Relaxed point defects in SiCd10Mg4Te16 (I-42m)

Each is one defect in a periodic cell, named by the atoms that it adds and removes. Nearby atoms may have rearranged, and its site needn't be the most stable one. Unless it was free, the lattice is the bulk crystal's, which may come from another functional.

One interstitial Ag atom (AgCd20Mg8Si2Te32), relaxed in r2SCAN+rVV10 with the lattice free:
63
Lattice="-0.0006 0.0001 12.8817 -12.8952 0.002 0.0006 -12.8938 -12.8939 12.8822" pbc="T T T"
Te -14.384 -1.504 1.513
Cd -12.759 -3.203 3.241
Cd -9.659 -0.095 3.242
Te -14.498 -4.8 4.8
Te -4.784 -1.62 4.8
Te -11.224 -1.634 4.923
Si -19.316 -6.437 6.433
Mg -16.132 -3.252 6.409
Ag -12.877 -0.001 6.432
Mg -9.607 -3.252 6.451
Te -14.52 -1.64 7.945
Te -20.801 -7.922 7.964
Te -17.831 -4.951 7.963
Te -11.239 -4.801 8.06
Te -8.059 -1.622 8.062
Cd -12.974 -3.205 9.622
Cd -3.191 -0.097 9.621
Cd -19.147 -9.583 9.777
Cd -16.174 -6.608 9.777
Cd -9.568 -6.269 9.774
Cd -6.592 -3.295 9.776
Te -20.932 -11.218 11.27
Te -11.201 -8.055 11.27
Te -14.538 -4.825 11.271
Te -4.809 -1.661 11.272
Te -11.358 -1.503 11.354
Te -17.845 -7.911 11.518
Te -7.897 -4.966 11.516
Mg -16.142 -9.613 12.825
Mg -9.598 -3.263 12.825
Mg -22.494 -9.616 12.919
Cd -12.873 -6.442 12.874
Mg -16.144 -3.265 12.919
Te -20.794 -7.915 14.234
Te -17.846 -4.966 14.227
Te -24.253 -11.373 14.389
Te -17.703 -11.217 14.474
Te -14.539 -8.056 14.478
Te -11.202 -4.825 14.473
Te -8.04 -1.662 14.478
Cd -19.485 -9.584 15.975
Cd -9.569 -6.607 15.975
Cd -16.173 -6.267 15.968
Cd -6.252 -3.296 15.969
Cd -16.081 -12.775 16.124
Cd -12.973 -9.676 16.126
Te -20.955 -11.255 17.687
Te -11.239 -8.078 17.687
Te -14.511 -11.242 17.807
Te -17.832 -7.924 17.785
Te -7.908 -4.956 17.785
Cd -19.314 -12.887 19.314
Mg -22.502 -9.623 19.299
Mg -16.13 -9.624 19.333
Cd -12.872 -6.438 19.313
Te -24.124 -11.244 20.822
Te -17.68 -11.255 20.943
Te -14.5 -8.075 20.944
Cd -22.552 -12.779 22.501
Cd -12.763 -9.674 22.501
Te -14.383 -11.373 24.235
Si -25.768 -12.887 25.755
Cd -19.32 -12.889 25.756
